Relaxed structures from a DFT study of gaseous Hf(OiPr)2; name: diisopropoxohafnium

They can include metastable forms and fragments. An ion may have rearranged or come apart. Learned potentials proposed many of the starting structures.

The neutral form of Hf(OiPr)2 (6 C, 14 H, 1 Hf and 2 O atoms, singlet), relaxed in ωB97X-D3(BJ):
23
pbc="F F F"
Hf 0.595 -0.176 -1.853
C -2.057 2.433 -0.593
C -2.351 1.184 -1.415
C -3.157 0.148 -0.638
O -1.139 0.609 -1.857
H -1.457 3.147 -1.178
H -2.992 2.93 -0.286
H -1.491 2.166 0.315
H -2.92 1.475 -2.317
H -4.133 0.559 -0.334
H -3.329 -0.747 -1.254
H -2.609 -0.156 0.27
C 2.564 -2.51 0.836
C 2.698 -1.027 0.507
C 2.209 -0.13 1.639
O 1.98 -0.74 -0.675
H 2.906 -3.123 -0.011
H 1.511 -2.759 1.042
H 3.165 -2.769 1.722
H 3.761 -0.8 0.304
H 2.793 -0.303 2.558
H 2.306 0.93 1.36
H 1.149 -0.338 1.857

The cation of Hf(OiPr)2 (6 C, 14 H, 1 Hf and 2 O atoms, charge +1, doublet), relaxed in ωB97X-D3(BJ):
23
pbc="F F F"
Hf 0.932 0.062 -2.405
C -1.722 2.2 -0.434
C -1.958 0.9 -1.182
C -2.27 -0.283 -0.283
O -0.774 0.593 -1.957
H -1.476 3.016 -1.129
H -2.631 2.484 0.117
H -0.902 2.087 0.293
H -2.76 1.031 -1.927
H -3.206 -0.101 0.266
H -2.394 -1.206 -0.87
H -1.466 -0.432 0.456
C 1.62 -2.209 0.729
C 2.266 -0.875 0.4
C 1.851 0.256 1.325
O 1.915 -0.516 -0.958
H 1.933 -2.987 0.016
H 0.521 -2.125 0.708
H 1.919 -2.532 1.737
H 3.363 -0.976 0.395
H 2.17 0.035 2.355
H 2.315 1.206 1.022
H 0.755 0.373 1.326

The anion of Hf(OiPr)2 (6 C, 14 H, 1 Hf and 2 O atoms, charge -1, doublet), relaxed in ωB97X-D3(BJ):
23
pbc="F F F"
Hf 0.213 -0.005 -0.558
C -2.807 2.769 -1.129
C -2.714 1.306 -1.573
C -3.869 0.476 -1.001
O -1.497 0.763 -1.203
H -1.965 3.341 -1.551
H -3.755 3.234 -1.456
H -2.739 2.83 -0.03
H -2.802 1.284 -2.682
H -4.85 0.869 -1.323
H -3.777 -0.57 -1.332
H -3.823 0.486 0.101
C 2.867 -2.769 1.023
C 3.063 -1.287 0.689
C 3.488 -0.488 1.925
O 1.909 -0.757 0.141
H 2.559 -3.319 0.12
H 2.066 -2.878 1.774
H 3.793 -3.223 1.42
H 3.887 -1.217 -0.056
H 4.433 -0.871 2.351
H 3.62 0.572 1.657
H 2.699 -0.546 2.694
